Relaxed point defects in La3AsN2 (Pmmn)

Each is one defect in a periodic cell, named by the atoms that it adds and removes. Nearby atoms may have rearranged, and its site needn't be the most stable one. Unless it was free, the lattice is the bulk crystal's, which may come from another functional.

One interstitial As atom (As9La24N16, charge -3), relaxed in r2SCAN:
49
Lattice="-8.2852 0 5.3745 8.2852 0 5.3745 0 12.557 0" pbc="T T T"
N 1.176 0.722 1.096
N 1.173 5.505 1.099
La 1.207 3.117 1.416
La -0.98 6.67 1.373
La -0.984 12.12 1.365
As 1.162 9.39 1.509
As -5.143 3.106 3.583
As -1.021 3.103 3.568
La -1.056 9.4 3.62
La -5.108 9.398 3.653
As 3.195 3.121 3.851
La 5.204 0.261 3.981
La 5.206 5.978 3.99
La -3.08 0.608 4.114
La 1.073 0.608 4.062
La -3.074 5.619 4.107
La 1.08 5.624 4.056
N -5.168 6.922 4.112
N -0.976 6.927 4.1
N -0.974 11.847 4.111
N -5.173 11.851 4.114
N 3.026 6.944 4.373
La 2.872 9.387 4.376
N 3.028 11.847 4.361
As -3.064 9.393 5.634
N 5.207 0.697 6.394
N 5.208 5.529 6.403
N -3.075 0.67 6.516
N 0.956 0.723 6.473
La 5.221 3.121 6.492
N 0.96 5.502 6.477
N -3.073 5.568 6.511
La -5.118 7.082 6.581
La -1.03 7.082 6.581
La -5.124 11.7 6.584
La -1.027 11.697 6.586
As 5.204 9.404 6.687
La 3.116 12.117 6.738
La 0.952 3.116 6.795
La 3.114 6.673 6.752
As 0.968 9.392 6.916
La -3.062 3.116 6.961
As -3.086 9.376 8.045
As -1.074 3.121 9.234
La 1.056 0.598 9.434
La 1.049 5.633 9.429
N -0.901 6.943 9.738
La -0.75 9.39 9.727
N -0.906 11.853 9.735

One interstitial As atom (As9La24N16, charge +2, atomic moments summing to 0.6 μB), loosely relaxed in r2SCAN:
49
Lattice="-8.2852 0 5.3745 8.2852 0 5.3745 0 12.557 0" pbc="T T T"
N 0.913 0.599 1.051
La 0.918 3.122 1.109
N 1.075 5.522 1.082
La -0.984 6.857 1.285
La -1.069 11.857 1.346
As 1.044 9.35 1.625
As -0.905 3.154 3.714
As -5.064 3.18 3.784
La -3.227 0.567 3.939
La 3.097 9.369 3.933
La 1.015 5.644 4.044
La 5.268 5.628 4.038
La -3.09 5.835 3.969
La -5.183 9.384 3.986
La -1.04 9.427 3.972
La 0.998 0.626 4.056
La 5.182 0.564 4.145
As 3.243 3.118 4.205
N 3.151 6.942 4.229
N -5.143 7.004 4.312
N -0.984 7.046 4.267
N -5.197 11.804 4.308
N 3.072 11.788 4.266
N -1.09 11.885 4.324
N 0.96 0.723 6.491
La -2.274 3.399 6.452
N 1.037 5.499 6.472
N 5.202 5.542 6.504
N -2.938 5.574 6.522
La 3.148 6.856 6.599
La 3.043 11.89 6.642
La -5.135 6.793 6.696
La -0.953 6.981 6.661
La -5.348 11.828 6.692
La -1.092 11.994 6.666
N 5.155 0.651 6.798
La 5.272 3.133 6.826
La 1.305 3.098 6.887
As -3.123 9.437 6.92
N -3.3 0.989 6.978
As 5.165 9.347 7.032
As 1.016 9.488 7.041
As -4.724 2.173 7.331
As -0.933 3.101 9.248
La -1.106 9.398 9.318
La 0.96 0.446 9.396
La 1.079 5.749 9.382
N -1.02 6.985 9.636
N -1.105 11.768 9.673

One interstitial As atom (As9La24N16, charge -2, atomic moments summing to 0.4 μB), loosely relaxed in r2SCAN:
49
Lattice="-8.2852 0 5.3745 8.2852 0 5.3745 0 12.557 0" pbc="T T T"
N 1.191 0.723 1.083
N 1.187 5.505 1.085
La 1.219 3.115 1.406
La -0.974 6.65 1.372
La -0.974 12.136 1.361
As 1.146 9.393 1.543
As -5.147 3.11 3.538
As -1.017 3.104 3.521
La -1.102 9.401 3.625
La -5.072 9.398 3.654
As 3.189 3.119 3.852
La 5.202 0.242 3.99
La 1.076 5.625 4.049
La 5.207 5.993 3.998
La -3.079 0.634 4.106
La 1.071 0.607 4.05
La -3.075 5.591 4.103
N -5.157 6.931 4.121
N -0.988 6.937 4.113
N -5.16 11.844 4.122
N -0.988 11.841 4.117
N 3.014 6.952 4.375
La 2.782 9.387 4.36
N 3.011 11.833 4.367
As -3.065 9.388 5.733
N 5.207 0.688 6.387
N 5.208 5.54 6.394
N -3.071 0.678 6.511
N 0.941 0.723 6.462
La 5.226 3.116 6.464
N 0.949 5.505 6.463
N -3.072 5.56 6.51
La -5.121 7.045 6.585
La -1.027 7.052 6.579
La -5.122 11.736 6.59
La -1.026 11.724 6.586
La 3.109 6.657 6.749
As 5.203 9.405 6.682
La 3.108 12.131 6.738
La 0.95 3.115 6.784
As 0.989 9.392 6.94
La -3.062 3.114 6.991
As -3.096 9.393 8.088
As -1.067 3.119 9.231
La 1.059 0.598 9.422
La 1.053 5.634 9.422
N -0.89 6.952 9.744
La -0.677 9.392 9.712
N -0.89 11.842 9.737

One interstitial La atom (As8La25N16, charge +3), loosely relaxed in r2SCAN:
49
Lattice="-8.2852 0 5.3745 8.2852 0 5.3745 0 12.557 0" pbc="T T T"
La 0.074 3.285 1.217
N 1.028 5.408 1.221
N 1.348 1.057 1.256
La -1.012 6.941 1.289
La -1.06 11.917 1.301
As 1.055 9.388 1.638
As -5.147 3.1 3.726
As -1.035 3.105 3.894
La -5.168 9.345 3.896
La 1.061 0.604 4.038
La 5.205 0.605 4.035
La 5.229 5.612 4.049
La -3.079 5.696 4.003
La -1.037 9.4 3.976
La 3.111 9.353 4.033
La -3.121 0.534 4.057
La 1.04 5.615 4.051
N 3.134 11.814 4.228
As 3.13 3.108 4.336
N 3.134 6.931 4.275
N -5.154 6.958 4.314
N -1.025 6.988 4.266
N -5.151 11.753 4.323
N -1.033 11.835 4.33
N 1.01 0.674 6.588
N 5.262 0.676 6.589
N -3.369 1.062 6.638
La -2.094 3.284 6.593
N -3.044 5.411 6.601
N 0.984 5.516 6.59
N 5.284 5.518 6.593
La 3.135 6.794 6.637
La 3.139 11.943 6.626
La -5.155 2.569 6.725
La -5.152 6.816 6.693
La -1.003 6.943 6.662
La -5.149 11.646 6.69
La -0.947 11.908 6.678
La 1.24 3.102 6.774
La 5.028 3.103 6.758
As 1.074 9.418 6.949
As -3.065 9.391 7.007
As 5.205 9.417 6.952
As -0.982 3.104 9.268
La 1.106 0.535 9.431
La 1.056 5.697 9.379
La -1.023 9.401 9.351
N -0.997 6.99 9.641
N -0.984 11.835 9.702

N in place of one La atom (As8La23N17, charge +2), relaxed in r2SCAN:
48
Lattice="-8.2852 0 5.3745 8.2852 0 5.3745 0 12.557 0" pbc="T T T"
N 1.037 6.167 1.27
La -1.124 7.183 1.301
As 1.034 9.909 1.294
N 1.036 11.91 1.307
La -1.411 11.677 1.366
As -4.948 3.183 3.541
La -5.264 9.429 3.712
La 1.035 0.377 3.796
As -0.783 3.062 3.826
As 2.851 3.057 3.839
La 1.034 5.761 3.799
La -3.188 0.627 4.018
La 5.261 0.626 4.015
La -3.196 5.808 4.005
La 5.267 5.807 4.003
N -1.06 7.022 4.096
N 3.132 7.024 4.092
N -5.194 11.846 4.119
N -1.131 11.834 4.064
N 3.204 11.832 4.051
N -5.243 7.051 4.163
N 1.035 3.091 4.254
La -1.109 9.412 4.328
La 3.184 9.413 4.324
N 1.036 0.715 6.269
N 1.034 5.497 6.32
N -3.154 0.81 6.377
N 5.221 0.813 6.375
N -3.227 5.589 6.39
N 5.294 5.589 6.389
La -3.451 3.209 6.623
La 5.514 3.21 6.626
La 1.039 3.129 6.707
La -0.968 6.616 6.68
La 3.035 6.614 6.68
La -5.087 7.188 6.674
As 1.04 9.45 6.674
La -4.802 11.673 6.743
La -0.964 12.219 6.682
La 3.035 12.221 6.684
As -2.91 9.381 6.8
As 4.982 9.376 6.815
As -1.273 3.181 8.902
La -0.951 9.43 9.082
N -0.974 7.054 9.54
N -1.019 11.845 9.501
La 1.038 0.458 9.842
La 1.035 5.576 9.782

N in place of one La atom (As8La23N17, charge -2), loosely relaxed in r2SCAN:
48
Lattice="-8.2852 0 5.3745 8.2852 0 5.3745 0 12.557 0" pbc="T T T"
N 1.029 0.343 1.281
La -1.244 7.095 1.255
La -1.059 11.711 1.325
N 1.709 5.204 1.351
N 0.455 5.338 1.357
As 1.037 9.212 1.747
As -5.091 3.102 3.552
La 1.025 0.757 3.807
La -5.288 9.406 3.757
La 1.049 5.567 3.893
La -3.073 5.618 4.043
La 5.165 5.594 4.047
La -3.166 0.552 4.062
La 5.218 0.574 4.056
As -1.161 3.105 4.2
As 3.223 3.099 4.204
N -5.232 6.985 4.208
La -1.039 9.38 4.218
La 3.092 9.373 4.221
N -5.265 11.76 4.218
N -1.062 11.842 4.177
N 3.125 11.832 4.17
N 3.166 6.948 4.254
N -1.085 6.957 4.263
N 1.03 0.739 6.354
N 1.045 5.502 6.433
N -3.26 0.693 6.498
N 5.317 0.69 6.493
N -3.198 5.532 6.525
N 5.283 5.527 6.528
La -4.963 7.072 6.647
La -0.984 12.187 6.63
La 3.047 12.184 6.629
La -3.542 3.093 6.716
La 1.04 3.092 6.668
La 5.587 3.085 6.741
La -0.977 6.623 6.704
La 3.062 6.622 6.71
As 1.038 9.41 6.745
La -5.168 11.71 6.714
As -2.979 9.402 6.868
As 5.041 9.41 6.909
As -1.117 3.105 8.927
La -0.964 9.407 9.106
La 1.044 5.471 9.65
N -0.995 6.997 9.564
N -0.967 11.76 9.583
La 1.031 0.727 9.73

N in place of one La atom (As8La23N17, charge -4), loosely relaxed in r2SCAN:
48
Lattice="-8.2852 0 5.3745 8.2852 0 5.3745 0 12.557 0" pbc="T T T"
N 1.175 0.503 1.331
N 0.103 1.406 1.318
La -1.708 2.809 1.337
N 0.982 5.87 1.252
La -1.055 7.16 1.317
La -1.063 11.762 1.261
As 1.068 9.435 1.846
La 0.958 0.844 3.84
As -5.17 3.126 3.84
La -5.262 9.456 3.801
La -3.146 5.616 3.918
La 1.043 5.578 3.852
As 3.114 3.158 3.991
La -3.173 0.62 4.051
La 5.156 0.694 4.051
La 3.113 9.44 4.134
La 5.179 5.585 4.213
N -1.079 6.94 4.194
N -5.268 7.04 4.181
N 3.156 6.993 4.227
N -5.264 11.824 4.209
N 3.174 11.879 4.211
La -1.054 9.443 4.263
N -1.07 11.899 4.256
As -1.16 3.151 4.411
N 1.109 0.815 6.433
N 1.106 5.534 6.382
N -3.252 0.706 6.516
N 5.307 0.777 6.515
N -3.28 5.544 6.451
N 5.303 5.669 6.6
La -1.058 6.485 6.645
La 3.084 12.171 6.645
La -3.577 3.181 6.678
La 1.339 3.182 6.67
La 3.042 6.789 6.68
La -5.144 7.02 6.662
As 1.028 9.453 6.738
La -5.163 11.793 6.692
La -0.989 12.322 6.677
As -3.01 9.412 6.818
As 5.067 9.493 6.978
As -1.106 3.159 8.791
La -1.023 9.412 9.022
N -1.018 7.052 9.575
N -0.997 11.803 9.554
La 0.996 0.851 9.681
La 1.013 5.54 9.703

N in place of one La atom (As8La23N17, charge +1, atomic moments summing to 0.6 μB), relaxed in r2SCAN:
48
Lattice="-8.2852 0 5.3745 8.2852 0 5.3745 0 12.557 0" pbc="T T T"
N 1.033 6.156 1.248
La -1.123 7.174 1.297
As 1.036 9.9 1.262
N 1.034 11.914 1.29
La -1.398 11.685 1.383
As -4.947 3.179 3.539
La -5.256 9.432 3.718
La 1.037 0.45 3.816
As -0.825 3.08 3.815
As 2.909 3.084 3.822
La 1.037 5.702 3.789
La -3.169 0.629 4.026
La 5.237 0.635 4.026
La -3.176 5.797 4.006
La 5.246 5.788 4.007
N -1.058 7.027 4.094
N 3.134 7.029 4.09
N -5.199 11.845 4.106
N -1.123 11.83 4.068
N 3.198 11.825 4.054
N -5.24 7.053 4.161
N 1.043 3.079 4.266
La -1.082 9.419 4.323
La 3.154 9.417 4.329
N 1.038 0.704 6.284
N 1.037 5.502 6.322
N -3.155 0.803 6.388
N 5.22 0.803 6.39
N -3.218 5.594 6.394
N 5.286 5.59 6.396
La -3.438 3.21 6.623
La 5.509 3.208 6.636
La 1.034 3.125 6.682
La -0.962 6.618 6.674
La 3.033 6.622 6.674
La -5.095 7.174 6.67
As 1.036 9.45 6.705
La -0.966 12.217 6.694
La 3.037 12.212 6.694
As -2.911 9.387 6.795
As 4.981 9.383 6.81
La -4.818 11.685 6.757
As -1.268 3.173 8.904
La -0.962 9.432 9.089
N -0.98 7.056 9.538
N -1.025 11.841 9.493
La 1.032 0.462 9.829
La 1.034 5.573 9.764

N in place of one La atom (As8La23N17, charge -1, atomic moments summing to 0.6 μB), loosely relaxed in r2SCAN:
48
Lattice="-8.2852 0 5.3745 8.2852 0 5.3745 0 12.557 0" pbc="T T T"
N 1.031 0.321 1.278
La -1.25 7.103 1.26
La -1.064 11.697 1.326
N 1.712 5.219 1.351
N 0.461 5.356 1.359
As 1.038 9.198 1.759
As -5.079 3.1 3.593
La 1.022 0.709 3.806
La -5.285 9.406 3.752
La 1.049 5.615 3.894
La -3.076 5.649 4.036
La 5.169 5.642 4.041
La -3.158 0.521 4.054
La 5.214 0.527 4.051
As -1.168 3.109 4.176
As 3.264 3.092 4.187
N -5.236 6.984 4.2
La -1.042 9.379 4.222
La 3.087 9.379 4.231
N -5.263 11.763 4.217
N -1.049 11.844 4.185
N 3.115 11.837 4.178
N 3.164 6.948 4.258
N -1.078 6.952 4.263
N 1.03 0.763 6.346
N 1.043 5.487 6.423
N -3.255 0.693 6.489
N 5.312 0.685 6.491
N -3.194 5.533 6.518
N 5.28 5.53 6.526
La -4.955 7.082 6.644
La -0.985 12.193 6.644
La 3.045 12.186 6.645
La -3.565 3.092 6.682
La 1.03 3.095 6.67
La 5.596 3.08 6.714
La -0.979 6.628 6.705
La 3.062 6.62 6.713
As 1.039 9.411 6.742
La -5.162 11.697 6.708
As -2.975 9.402 6.87
As 5.037 9.406 6.915
As -1.156 3.099 8.971
La -0.961 9.404 9.098
N -0.992 6.995 9.561
N -0.968 11.758 9.586
La 1.032 0.704 9.74
La 1.047 5.504 9.658

N in place of one La atom (As8La23N17, charge -3, atomic moments summing to 0.6 μB), loosely relaxed in r2SCAN:
48
Lattice="-8.2852 0 5.3745 8.2852 0 5.3745 0 12.557 0" pbc="T T T"
N 0.994 5.885 1.245
N 1.184 0.504 1.329
N 0.102 1.39 1.314
La -1.702 2.799 1.32
La -1.05 7.174 1.314
La -1.062 11.75 1.262
As 1.069 9.439 1.868
La 0.957 0.777 3.849
As -5.132 3.122 3.821
La 1.042 5.636 3.845
La -5.271 9.455 3.807
La -3.145 5.656 3.912
As 3.109 3.157 3.976
La -3.167 0.581 4.051
La 5.154 0.654 4.055
La 3.112 9.443 4.148
La 5.179 5.62 4.218
N -1.08 6.942 4.199
N -5.267 7.039 4.183
N 3.149 6.994 4.234
N -5.269 11.829 4.211
N 3.16 11.889 4.221
La -1.051 9.439 4.265
N -1.067 11.899 4.258
As -1.148 3.158 4.361
N 1.092 0.82 6.421
N -3.27 5.537 6.441
N 1.091 5.526 6.372
N -3.243 0.709 6.501
N 5.304 0.766 6.499
N 5.296 5.696 6.594
La -3.577 3.182 6.663
La 1.311 3.185 6.672
La -1.059 6.501 6.651
La 3.038 6.785 6.687
La -5.135 7.028 6.664
As 1.024 9.452 6.743
La -5.162 11.785 6.693
La 3.08 12.179 6.66
La -0.994 12.303 6.689
As -3.007 9.418 6.824
As 5.056 9.497 6.989
As -1.112 3.161 8.846
La -1.021 9.408 9.024
N -1.012 7.044 9.574
N -0.988 11.803 9.551
La 0.996 0.823 9.684
La 1.018 5.558 9.706

As in place of one La atom (As9La23N16, charge +2), loosely relaxed in r2SCAN:
48
Lattice="-8.2852 0 5.3745 8.2852 0 5.3745 0 12.557 0" pbc="T T T"
N 1.033 0.252 1.221
N 1.038 5.627 1.299
La -1.103 7.078 1.296
La -1.058 11.672 1.296
As 1.038 3.83 1.498
As 1.038 9.285 2.095
As -4.896 3.122 3.499
As 2.311 3.203 3.645
As -0.229 3.204 3.65
La -5.302 9.433 3.709
La 1.035 0.291 3.855
La -3.209 0.476 4.026
La 5.278 0.482 4.025
La -3.199 5.755 4.043
La 5.271 5.751 4.047
La 1.036 6.078 4.029
N -5.254 11.769 4.235
N -5.294 7.019 4.278
La -1.166 9.424 4.297
La 3.21 9.422 4.3
N -1.14 11.86 4.331
N 3.212 11.859 4.325
N -1.171 6.966 4.392
N 3.245 6.964 4.388
N 1.034 0.83 6.312
N -3.273 0.787 6.389
N 5.341 0.794 6.39
N -3.316 5.472 6.406
N 5.385 5.465 6.407
N 1.036 5.555 6.507
La -3.775 3.08 6.685
La 1.036 3.145 6.742
La 5.867 3.077 6.691
La -1.098 6.623 6.728
La 3.169 6.625 6.727
La -5.113 7.082 6.664
As 1.04 9.422 6.744
La -5.16 11.67 6.663
La -1.015 12.248 6.705
La 3.084 12.251 6.699
As -3.011 9.37 7.016
As 5.088 9.373 7.031
As -1.317 3.125 8.862
La -0.931 9.432 9.086
La 1.036 5.613 9.471
N -0.966 11.765 9.615
N -0.919 7.016 9.658
La 1.033 0.752 9.761

As in place of one La atom (As9La23N16, charge -2), relaxed in r2SCAN:
48
Lattice="-8.2852 0 5.3745 8.2852 0 5.3745 0 12.557 0" pbc="T T T"
N 1.082 5.944 1.264
La -1.093 11.856 1.339
N 1.095 0.661 1.378
La -1.048 7.093 1.36
As 0.675 2.548 1.53
As 1.017 9.524 1.853
As -0.885 2.985 3.56
As -5.024 3.14 3.605
La -5.256 9.394 3.713
La 1.097 5.522 3.805
La 1.106 0.601 3.999
La -3.181 5.653 4.023
La 5.247 5.737 4.041
La -3.153 0.636 4.052
La 5.166 0.552 4.053
N -1.078 6.908 4.23
N -5.243 7.033 4.19
N 3.149 6.953 4.192
La -1.061 9.426 4.24
La 3.097 9.421 4.187
N -5.298 11.836 4.191
As 3.229 3.114 4.322
N 3.155 11.824 4.307
N -1.098 11.864 4.335
N 1.022 5.468 6.301
N -3.335 0.798 6.429
N -3.302 5.489 6.409
N 5.3 5.604 6.442
N 1.024 0.73 6.498
N 5.263 0.676 6.461
La 5.554 3.141 6.544
La -1.001 6.565 6.639
La 3.052 6.626 6.629
La -5.189 11.786 6.603
La 1.147 3.135 6.704
La -5.144 7.126 6.663
La 3.089 12.137 6.746
La -1.068 12.236 6.714
La -3.95 3.155 6.82
As 1.025 9.378 6.76
As -2.998 9.476 6.991
As 5.112 9.452 6.963
As -1.242 3.143 8.689
La -0.937 9.41 9.166
La 0.95 0.839 9.595
N -0.939 7.056 9.631
N -0.941 11.85 9.665
La 1.022 5.495 9.759

As in place of one La atom (As9La23N16, charge -4), relaxed in r2SCAN:
48
Lattice="-8.2852 0 5.3745 8.2852 0 5.3745 0 12.557 0" pbc="T T T"
N 1.228 0.497 1.251
N 1.023 5.927 1.3
La -1.065 7.115 1.344
La -1.034 11.921 1.275
As 0.387 2.219 1.355
As 1.005 9.492 1.825
As -5.069 3.144 3.539
La -5.242 9.404 3.686
La 1.032 5.461 3.802
La 1.05 0.766 3.92
La 5.166 0.637 4.036
La -3.169 5.668 4.043
La -3.124 0.641 4.075
La 5.211 5.682 4.064
N -5.228 11.79 4.149
N -5.277 7.036 4.2
N -1.09 6.962 4.173
N 3.12 6.961 4.184
La -1.046 9.439 4.221
La 3.085 9.433 4.203
N 3.144 11.863 4.217
As 3.246 3.15 4.263
N -1.069 11.896 4.259
As -1.246 3.197 4.465
N 1.056 5.513 6.33
N 5.226 0.712 6.442
N -3.28 0.705 6.488
N 1.045 0.748 6.459
N -3.331 5.588 6.504
N 5.334 5.56 6.504
La -1.017 6.523 6.638
La 3.053 6.608 6.64
La -5.153 11.722 6.635
La 5.676 3.092 6.716
La -3.593 3.176 6.705
La 1.053 3.155 6.667
La -5.183 7.129 6.694
As 1.036 9.387 6.73
La -1.024 12.234 6.684
La 3.09 12.177 6.686
As -2.95 9.409 6.923
As 5.111 9.485 6.884
As -1.198 3.212 8.738
La -0.957 9.406 9.143
La 1.056 0.819 9.552
N -0.953 7.031 9.6
N -0.944 11.848 9.583
La 1.02 5.453 9.789

As in place of one La atom (As9La23N16, charge +1, atomic moments summing to 0.6 μB), relaxed in r2SCAN:
48
Lattice="-8.2852 0 5.3745 8.2852 0 5.3745 0 12.557 0" pbc="T T T"
N 1.034 0.269 1.222
La -1.105 7.042 1.283
La -1.059 11.685 1.294
N 1.037 5.57 1.371
As 1.035 3.762 1.703
As 1.038 9.271 2.005
As -4.936 3.119 3.482
As -0.595 3.283 3.675
As 2.667 3.287 3.674
La -5.301 9.424 3.739
La 1.035 0.46 3.836
La -3.188 0.497 4.013
La 5.258 0.505 4.013
La -3.141 5.724 4.046
La 5.21 5.719 4.05
La 1.035 6.021 4.032
N -5.251 11.766 4.232
N -5.298 6.978 4.276
La -1.13 9.429 4.262
La 3.176 9.429 4.26
N -1.101 11.882 4.286
N 3.175 11.882 4.281
N -1.147 6.997 4.392
N 3.22 6.998 4.385
N 1.037 0.825 6.307
N -3.243 0.755 6.379
N 5.313 0.76 6.379
N -3.272 5.491 6.405
N 5.339 5.489 6.407
N 1.038 5.565 6.52
La -3.694 3.087 6.673
La 5.773 3.085 6.684
La 1.041 3.151 6.668
La -5.11 7.042 6.656
La -5.155 11.688 6.668
La -0.997 12.226 6.684
La 3.069 12.226 6.681
La -1.072 6.645 6.755
La 3.144 6.652 6.753
As 1.042 9.428 6.757
As -3.013 9.368 7.012
As 5.094 9.37 7.034
As -1.272 3.118 8.84
La -0.936 9.421 9.107
La 1.036 5.507 9.548
N -0.968 11.763 9.605
N -0.918 6.976 9.653
La 1.035 0.758 9.753

As in place of one La atom (As9La23N16, charge -1, atomic moments summing to 0.5 μB), relaxed in r2SCAN:
48
Lattice="-8.2852 0 5.3745 8.2852 0 5.3745 0 12.557 0" pbc="T T T"
N 1.076 5.954 1.267
La -1.052 7.087 1.348
La -1.118 11.834 1.325
N 1.027 0.73 1.356
As 0.688 2.557 1.544
As 1.02 9.547 1.845
As -0.876 2.981 3.506
As -5.013 3.139 3.566
La -5.269 9.394 3.743
La 1.088 5.571 3.811
La 1.067 0.528 4.027
La 5.165 0.54 4.048
La -3.144 0.612 4.049
La -3.172 5.684 4.029
La 5.237 5.751 4.042
As 3.175 3.097 4.18
N -1.072 6.924 4.238
N -5.236 7.035 4.211
N 3.141 6.961 4.209
La -1.074 9.413 4.226
La 3.105 9.414 4.174
N -5.298 11.844 4.23
N 3.145 11.822 4.315
N -1.103 11.855 4.348
N 1.029 5.461 6.306
N 5.249 0.679 6.44
N -3.3 0.783 6.426
N -3.254 5.51 6.412
N 5.269 5.593 6.43
N 1.022 0.716 6.494
La 5.435 3.153 6.554
La -5.166 11.812 6.626
La 1.139 3.138 6.692
La -0.983 6.592 6.654
La 3.046 6.65 6.651
La -5.141 7.122 6.672
La 3.095 12.111 6.739
La -1.072 12.195 6.728
La -3.768 3.167 6.822
As 1.023 9.387 6.772
As 5.104 9.447 6.992
As -3.012 9.486 7.005
As -1.202 3.13 8.744
La -0.938 9.402 9.173
La 0.977 0.798 9.547
N -0.944 7.048 9.632
N -0.93 11.846 9.673
La 1.028 5.494 9.767

As in place of one La atom (As9La23N16, charge -3, atomic moments summing to 0.5 μB), relaxed in r2SCAN:
48
Lattice="-8.2852 0 5.3745 8.2852 0 5.3745 0 12.557 0" pbc="T T T"
N 1.055 0.545 1.279
As 0.906 2.433 1.33
N 1.012 5.888 1.291
La -1.055 7.112 1.314
La -1.074 11.773 1.263
As 1.027 9.49 1.842
As -5.055 3.146 3.474
La -5.28 9.403 3.72
La 1.013 5.496 3.825
La 1.026 0.764 3.924
La -3.148 0.621 4.045
La 5.19 0.644 4.039
La -3.169 5.683 4.047
La 5.198 5.66 4.058
N -5.29 7.026 4.204
N -1.088 6.956 4.207
N 3.124 6.957 4.2
La -1.058 9.42 4.227
La 3.08 9.423 4.222
N -5.273 11.814 4.191
N 3.142 11.885 4.241
As 3.245 3.136 4.3
N -1.088 11.892 4.251
As -1.233 3.142 4.36
N 1.029 5.511 6.344
N -3.324 0.716 6.508
N 1.032 0.733 6.467
N 5.366 0.732 6.504
N -3.322 5.57 6.492
N 5.351 5.561 6.496
La -5.164 11.759 6.641
La 5.722 3.149 6.731
La -3.658 3.157 6.694
La 1.041 3.151 6.653
La -1.021 6.552 6.664
La 3.052 6.588 6.653
La -5.192 7.108 6.687
As 1.031 9.408 6.73
La -1.043 12.232 6.665
La 3.098 12.222 6.661
As -3.007 9.436 6.892
As 5.077 9.452 6.932
As -1.198 3.155 8.783
La -0.982 9.398 9.082
La 1.03 0.811 9.531
N -0.967 7.03 9.577
N -0.965 11.821 9.579
La 1.018 5.437 9.766

La in place of one N atom (As8La25N15, charge +2), loosely relaxed in r2SCAN:
48
Lattice="-8.2852 0 5.3745 8.2852 0 5.3745 0 12.557 0" pbc="T T T"
La 1.061 3.678 1.009
N 1.041 5.858 1.044
La -1.325 11.72 1.192
La -1.106 6.99 1.344
La 1.031 0.868 1.622
As 1.035 9.678 1.684
As -0.877 2.964 3.437
As 2.948 2.968 3.444
As -5.173 3.205 3.811
La -5.132 9.377 3.862
La 1.036 5.594 4.032
La -3.164 5.656 4.032
La 5.233 5.667 4.032
La -2.933 0.61 4.091
La 5 0.598 4.089
La -1.042 9.443 4.106
La 3.072 9.443 4.107
N -1.043 6.934 4.218
N 3.113 6.937 4.22
N -5.059 11.803 4.204
N -5.13 7.07 4.279
La 1.034 0.498 4.503
N -1.039 11.755 4.503
N 3.105 11.754 4.506
N -3.138 5.538 6.437
N 1.037 5.476 6.411
N 5.21 5.54 6.436
N -3.046 0.699 6.507
N 5.12 0.696 6.502
La -1.049 6.773 6.598
La 3.124 6.773 6.602
La -4.891 11.725 6.567
La 5.287 3.106 6.747
La -5.102 6.999 6.714
N 1.038 0.682 6.806
La -3.18 3.108 6.77
As -3.058 9.375 6.871
As 5.135 9.368 6.888
La -1.081 11.923 6.926
La 3.156 11.924 6.929
La 1.048 3.169 6.995
As 1.035 9.284 6.986
As -1.043 3.213 9.181
La -1.117 9.375 9.231
La 1.033 6.018 9.304
La 1.036 0.61 9.525
N -1.158 11.8 9.578
N -1.084 7.073 9.657

La in place of one N atom (As8La25N15, charge +6), loosely relaxed in r2SCAN:
48
Lattice="-8.2852 0 5.3745 8.2852 0 5.3745 0 12.557 0" pbc="T T T"
N 1.034 5.584 1.14
La 1.051 3.427 1.202
La -1.106 6.857 1.331
As 1.045 9.432 1.586
La -1.625 11.747 1.796
As -1.004 3.121 3.694
As 3.07 3.124 3.677
As -5.271 3.217 3.843
La 1.032 5.759 3.987
La -1.053 9.286 4.029
La 3.078 9.286 4.036
La -5.186 9.408 4.036
La 1.027 0.669 4.084
La -3.108 5.675 4.102
La 5.174 5.674 4.103
N -1.184 11.862 4.218
N 3.261 11.874 4.229
La -3.339 0.749 4.271
La 5.371 0.781 4.278
N -1.038 7.011 4.272
N 3.105 7.018 4.268
N -5.16 7.078 4.312
N -5.459 11.95 4.519
La -7.235 12.126 5.832
N 1.028 0.745 6.367
La 1.111 3.401 6.532
N -3.079 5.533 6.495
N 5.151 5.536 6.5
N 1.051 5.609 6.454
La -1.008 11.821 6.538
N -2.993 0.689 6.63
N 5.05 0.706 6.636
La 3.066 11.833 6.554
La -5.104 6.851 6.705
La -1.04 6.855 6.711
La 3.12 6.876 6.709
La -3.03 3.185 6.892
La 5.167 3.191 6.917
As -3.016 9.31 6.984
As 5.101 9.329 6.995
As 1.04 9.388 7.018
La -4.582 11.719 7.19
La 0.986 0.979 8.655
As -0.959 3.244 9.208
La 1.034 5.874 9.373
La -1.055 9.412 9.411
N -1.057 7.089 9.69
N -0.75 11.98 9.904

La in place of one N atom (As8La25N15, charge -2), loosely relaxed in r2SCAN:
48
Lattice="-8.2852 0 5.3745 8.2852 0 5.3745 0 12.557 0" pbc="T T T"
N 1.038 5.818 1.025
La -1.066 6.995 1.304
La -1.104 11.807 1.351
As 1.036 9.474 1.512
La 1.041 1.226 1.966
As -0.919 3.041 3.683
As 2.99 3.034 3.736
As -5.164 3.217 3.717
La -3.142 5.611 4.044
La 1.038 5.581 3.99
La 5.213 5.624 4.043
La -5.097 9.417 3.972
La -1.045 9.392 4.029
La 3.106 9.39 4.027
La 5.109 0.592 4.147
La -3.039 0.602 4.15
N -1.051 6.918 4.21
N 3.124 6.922 4.212
N -5.12 7.055 4.243
N -5.138 11.844 4.23
La 1.037 0.364 4.536
N -1.127 11.713 4.458
N 3.199 11.708 4.454
La -7.25 3.658 6.032
N -3.156 5.511 6.434
N 1.036 5.539 6.405
N 5.222 5.522 6.431
N -3.102 0.69 6.548
N 5.172 0.682 6.542
La -1.065 6.836 6.582
La 3.135 6.843 6.587
La -5.147 6.997 6.671
La -5.109 11.808 6.718
La -3.263 3.099 6.817
La 5.322 3.096 6.766
La 1.046 3.151 6.821
As -3.119 9.39 6.85
As 5.192 9.392 6.849
La 3.225 11.823 6.849
N 1.036 0.655 6.893
As 1.032 9.303 6.948
La -1.154 11.827 6.852
As -1.048 3.224 9.093
La 1.034 6.059 9.212
La 1.033 0.548 9.383
La -1.114 9.416 9.359
N -1.093 7.056 9.623
N -1.073 11.842 9.609
